Relaxed crystal structures

NaBaAs (P-62m), relaxed in r2SCAN+rVV10:
{"group": "P-62m", "cell": {"a": 8.062, "c": 4.768}, "sites": [["Na", "3f", 0.2411, 0, 0], ["Ba", "3g", 0.5849, 0, 0.5], ["As", "1b", 0, 0, 0.5], ["As", "2c", "1/3", "2/3", 0]]}

Ba2AsF (R-3m), relaxed in r2SCAN+rVV10:
{"group": "R-3m", "cell": {"a": 4.602, "c": 19.024}, "sites": [["Ba", "6c", 0, 0, 0.2413], ["As", "3a", 0, 0, 0], ["F", "3b", 0, 0, 0.5]]}

Ba3(AsO4)As (R3m), relaxed in r2SCAN+rVV10:
{"group": "R3m", "cell": {"a": 5.602, "c": 21.504}, "sites": [["Ba", "3a", 0, 0, 0], ["Ba", "3a", 0, 0, 0.2159], ["Ba", "3a", 0, 0, 0.7902], ["As", "3a", 0, 0, 0.4125], ["As", "3a", 0, 0, 0.5967], ["O", "3a", 0, 0, 0.335], ["O", "9b", 0.8346, 0.1654, 0.438]]}

Ba4As2O (I4mm), relaxed in r2SCAN+rVV10:
{"group": "I4mm", "cell": {"a": 5.103, "c": 17.463}, "sites": [["Ba", "4b", 0, 0.5, 0], ["Ba", "2a", 0, 0, 0.1724], ["Ba", "2a", 0, 0, 0.8183], ["As", "2a", 0, 0, 0.3648], ["As", "2a", 0, 0, 0.6358], ["O", "2a", 0, 0, 0.0193]]}

Ba2AsF (P4/nmm), relaxed in r2SCAN+rVV10:
{"group": "P4/nmm", "origin": 2, "cell": {"a": 5.017, "c": 9.325}, "sites": [["Ba", "2a", 0.75, 0.25, 0], ["Ba", "2c", 0.25, 0.25, 0.3684], ["As", "2c", 0.25, 0.25, 0.7274], ["F", "2c", 0.25, 0.25, 0.0929]]}

Ba2AsF (I-42d), relaxed in r2SCAN+rVV10:
{"group": "I-42d", "cell": {"a": 7.671, "c": 8.283}, "sites": [["Ba", "8d", 0.1988, 0.25, 0.125], ["As", "4b", 0, 0, 0.5], ["F", "4a", 0, 0, 0]]}

Ba2AsF (Fdd2), relaxed in r2SCAN+rVV10:
{"group": "Fdd2", "cell": {"a": 9.126, "b": 12.033, "c": 9.274}, "sites": [["Ba", "16b", 0.0207, 0.2383, 0], ["As", "8a", 0, 0, 0.4726], ["F", "8a", 0, 0, 0.928]]}

Ba2AsO (I4/m), relaxed in r2SCAN+rVV10:
{"group": "I4/m", "cell": {"a": 8.221, "c": 6.561}, "sites": [["Ba", "8h", 0.1702, 0.3449, 0], ["As", "4e", 0, 0, 0.1958], ["O", "4d", 0, 0.5, 0.25]]}

Ba3As2O (P4mm), relaxed in r2SCAN+rVV10:
{"group": "P4mm", "cell": {"a": 5.12, "c": 6.859}, "sites": [["Ba", "2c", 0.5, 0, 0], ["Ba", "1a", 0, 0, 0.4529], ["As", "1b", 0.5, 0.5, 0.3202], ["As", "1b", 0.5, 0.5, 0.679], ["O", "1a", 0, 0, 0.0791]]}

Ba2AsO (C2/m), relaxed in r2SCAN:
{"group": "C2/m", "cell": {"a": 8.328, "b": 9.895, "c": 6.671, "beta": 99.47}, "sites": [["Ba", "4g", 0, 0.1762, 0], ["Ba", "4i", 0.2379, 0, 0.5704], ["As", "4i", 0.3807, 0, 0.0943], ["O", "4i", 0.0146, 0, 0.2755]]}

Ba2AsCl (Fd-3m), relaxed in r2SCAN+rVV10:
{"group": "Fd-3m", "origin": 2, "cell": {"a": 13.222}, "sites": [["Ba", "32e", 0.2431, 0.2431, 0.2431], ["As", "16c", 0, 0, 0], ["Cl", "16d", 0.5, 0.5, 0.5]]}

Ba2AsCl (I41/amd), relaxed in r2SCAN+rVV10:
{"group": "I4_1/amd", "origin": 1, "cell": {"a": 6.553, "c": 13.321}, "sites": [["Ba", "8e", 0, 0, 0.24], ["As", "4a", 0, 0, 0], ["Cl", "4b", 0, 0, 0.5]]}
